Relaxed surfaces of TeFr2 (Fm-3m)

Miller indices refer to the conventional cell with roughly a = 9.0 Å. A slab's termination, or an adsorbate's site, needn't be the most stable one. Unless it was free, the lattice is the bulk crystal's, which may come from another functional.

A (111) slab (6 Fr and 3 Te atoms), relaxed in r2SCAN+rVV10:
9
Lattice="6.3639 0 0 -3.1819 5.5113 0 0 0 29.6902" pbc="T T F"
Fr 3.182 1.837 8.309
Te 0 0 9.604
Fr 0 3.674 10.957
Fr 0 0 13.524
Te 0 3.674 14.845
Fr 3.182 1.837 16.166
Fr 0 3.674 18.733
Te 3.182 1.837 20.086
Fr 0 0 21.382

A (211) slab (36 Fr and 18 Te atoms), relaxed in r2SCAN+rVV10 with the first 24 atoms held:
54
Lattice="12.7277 0 0 0 15.5882 0 0 0 33.2338" pbc="T T F"
Te 3.182 0 13.861
Te 9.546 0 13.861
Fr 3.182 3.897 13.861
Fr 9.546 3.897 13.861
Fr 3.182 11.691 13.861
Fr 9.546 11.691 13.861
Fr 0 6.495 15.698
Fr 6.364 6.495 15.698
Te 0 10.392 15.698
Te 6.364 10.392 15.698
Fr 0 14.289 15.698
Fr 6.364 14.289 15.698
Fr 3.182 1.299 17.535
Fr 9.546 1.299 17.535
Te 3.182 5.196 17.535
Te 9.546 5.196 17.535
Fr 3.182 9.093 17.535
Fr 9.546 9.093 17.535
Te 0 0 19.373
Te 6.364 0 19.373
Fr 0 3.897 19.373
Fr 6.364 3.897 19.373
Fr 0 11.691 19.373
Fr 6.364 11.691 19.373
Fr 0 11.465 8.231
Fr 12.721 3.257 8.353
Te 0.001 15.27 8.715
Fr 3.228 14.077 10.148
Fr 9.502 14.078 10.149
Fr 3.271 6.595 10.159
Fr 9.455 6.596 10.158
Te 3.034 10.335 10.295
Te 9.691 10.335 10.295
Te -0.001 5.082 11.767
Fr 6.363 9.264 11.877
Te 6.364 5.212 12.022
Fr 6.363 1.417 12.13
Fr -0.001 8.999 12.115
Fr 0.001 1.215 12.181
Fr 9.547 6.589 21.119
Fr 3.183 14.171 21.104
Fr 9.545 14.373 21.052
Te 3.182 10.376 21.212
Fr 3.183 6.325 21.357
Te 9.547 10.506 21.467
Te 6.512 5.254 22.938
Te 12.583 5.253 22.939
Fr 0.044 1.51 23.084
Fr 6.318 1.511 23.086
Fr 0.091 8.992 23.076
Fr 6.275 8.993 23.075
Te 9.545 0.318 24.519
Fr 9.552 12.331 24.881
Fr 9.546 4.123 25.003

A (110) slab (10 Fr and 5 Te atoms), relaxed in r2SCAN+rVV10:
15
Lattice="6.3639 0 0 0 8.9999 0 0 0 29.4277" pbc="T T F"
Fr 3.182 2.152 8.321
Fr 3.182 6.847 8.321
Te 0 0 8.508
Te 3.182 4.5 11.447
Fr 0 2.272 11.578
Fr 0 6.728 11.578
Te 0 0 14.714
Fr 3.182 2.264 14.714
Fr 3.182 6.736 14.714
Fr 0 2.272 17.85
Fr 0 6.728 17.85
Te 3.182 4.5 17.981
Te 0 0 20.919
Fr 3.182 2.152 21.107
Fr 3.182 6.847 21.107

A (331) slab (16 Fr and 8 Te atoms), relaxed in r2SCAN+rVV10:
24
Lattice="6.3639 0 0 3.1819 13.8697 0 0 0 32.1853" pbc="T T F"
Fr 3.182 2.337 8.304
Te 6.364 0.201 9.046
Fr 6.364 11.954 9.322
Fr 6.364 7.219 10.344
Te 3.182 5.163 10.925
Fr 6.364 2.996 11.601
Fr 3.182 12.448 12.523
Te 6.364 10.223 12.857
Fr 3.182 8.077 13.45
Fr 3.182 3.625 14.534
Te 6.364 1.432 15.168
Fr 6.364 13.098 15.624
Fr 6.364 8.802 16.561
Te 3.182 6.598 17.017
Fr 6.364 4.405 17.652
Fr 3.182 13.823 18.735
Te 6.364 11.676 19.329
Fr 3.182 9.451 19.662
Fr 3.182 5.034 20.585
Te 6.364 2.867 21.26
Fr 3.182 0.811 21.841
Fr 6.364 9.946 22.863
Te 3.182 7.829 23.139
Fr 6.364 5.693 23.882

A (210) slab (16 Fr and 8 Te atoms), relaxed in r2SCAN+rVV10 with the first 10 atoms held:
24
Lattice="8.9999 0 0 -4.4999 10.0622 0 0 0 32.7995" pbc="T T F"
Te 4.5 4.025 13.381
Fr 2.25 1.006 14.387
Fr 6.75 1.006 14.387
Te 0 8.05 15.394
Fr -2.25 5.031 16.4
Fr 2.25 5.031 16.4
Te 0 2.012 17.406
Fr -2.25 9.056 18.412
Fr 2.25 9.056 18.412
Te 4.5 6.037 19.418
Fr 2.98 8.156 8.432
Te 0.338 5.875 9.603
Fr 2.378 2.824 10.32
Fr 6.892 3.166 10.399
Te 8.924 0.077 11.311
Fr -2.163 7.173 12.222
Fr 2.351 7.081 12.585
Fr 6.649 2.981 20.215
Fr 2.163 2.889 20.577
Te 0.075 9.985 21.488
Fr 2.108 6.896 22.401
Fr -2.378 7.238 22.479
Te -0.338 4.187 23.196
Fr 6.02 1.906 24.368
